Relaxed point defects in LiNa3Mo6Se8 (P-1)

Each is one defect in a periodic cell, named by the atoms that it adds and removes. Nearby atoms may have rearranged, and its site needn't be the most stable one. Unless it was free, the lattice is the bulk crystal's, which may come from another functional.

One Se vacancy (Li4Mo24Na12Se31), relaxed in r2SCAN:
71
Lattice="-6.3947 -6.1952 -6.9938 8.0637 -6.2502 -7.0174 14.4881 -14.4331 -0.032" pbc="T T T"
Se 13.93 -24.332 -13.154
Se 6.672 -17.07 -13.123
Se 13.003 -20.971 -11.897
Se 5.714 -13.729 -11.656
Mo 12.549 -18.243 -11.19
Mo 5.249 -11.045 -11.025
Mo 13.913 -23.155 -10.788
Mo 6.64 -15.957 -10.728
Mo 10.327 -17.136 -10.311
Mo 3.11 -9.948 -10.206
Mo 11.687 -22.052 -9.928
Mo 4.404 -14.936 -9.843
Se 7.533 -18.171 -9.71
Se 14.761 -18.209 -9.716
Se 0.337 -10.924 -9.678
Se 7.499 -11.001 -9.623
Se 11.198 -19.331 -9.289
Na 8.778 -20.612 -8.874
Na 16.011 -20.633 -8.817
Mo 5.275 -17.149 -8.764
Mo 12.519 -17.148 -8.794
Na 8.769 -13.452 -8.799
Na 1.625 -13.311 -8.836
Mo -1.948 -9.873 -8.768
Mo 5.224 -9.928 -8.76
Se 13.806 -14.946 -8.362
Se 6.518 -14.946 -8.321
Se -0.7 -7.677 -8.344
Se 6.544 -7.712 -8.313
Se 10.294 -16.03 -7.92
Se 3.044 -8.762 -7.866
Na 4.518 -13.094 -7.298
Li 8.037 -9.833 -7.19
Li 15.249 -17.006 -6.969
Na 11.688 -13.476 -7.023
Li 0.825 -9.792 -7.008
Na -2.794 -6.198 -6.965
Na 4.433 -6.24 -7.005
Li 8.107 -17.021 -6.858
Se 13.07 -18.127 -6.123
Se 5.852 -10.865 -6.14
Se 16.847 -19.185 -5.701
Se 2.38 -11.914 -5.736
Se 9.599 -11.941 -5.71
Se 9.598 -19.178 -5.619
Mo 18.111 -16.987 -5.297
Na 14.614 -13.477 -5.262
Na 7.348 -6.316 -5.34
Mo 10.868 -16.989 -5.227
Na 7.383 -13.456 -5.211
Mo 3.637 -9.719 -5.25
Mo 10.847 -9.749 -5.248
Na 0.098 -6.207 -5.163
Se 12.197 -14.799 -4.772
Se 4.957 -7.542 -4.743
Se 15.851 -15.931 -4.386
Se 8.604 -15.89 -4.346
Se 1.373 -8.668 -4.326
Se 8.602 -8.709 -4.31
Mo 11.712 -12.026 -4.174
Mo 4.485 -4.799 -4.143
Mo 13.054 -16.982 -3.728
Mo 5.824 -9.742 -3.739
Mo 9.466 -10.943 -3.292
Mo 2.262 -3.686 -3.279
Mo 10.836 -15.855 -2.872
Mo 3.6 -8.638 -2.864
Se 10.361 -13.126 -2.29
Se 3.124 -5.872 -2.241
Se 9.445 -9.813 -0.908
Se 2.242 -2.532 -0.898
